Relaxed crystal structures

Cu3As (Pmmn), relaxed in r2SCAN:
{"group": "Pmmn", "origin": 2, "cell": {"a": 4.236, "b": 5.219, "c": 4.642}, "sites": [["Cu", "2a", 0.25, 0.25, 0.1648], ["Cu", "4e", 0.25, 0.0021, 0.6517], ["As", "2b", 0.25, 0.75, 0.1736]]}
